Relaxed crystal structures

Lu2Mn2O7 (Fd-3m), relaxed in r2SCAN:
{"group": "Fd-3m", "origin": 2, "cell": {"a": 9.797}, "sites": [["Lu", "16c", 0, 0, 0], ["Mn", "16d", 0.5, 0.5, 0.5], ["O", "8a", 0.125, 0.125, 0.125], ["O", "48f", 0.4202, 0.125, 0.125]]}
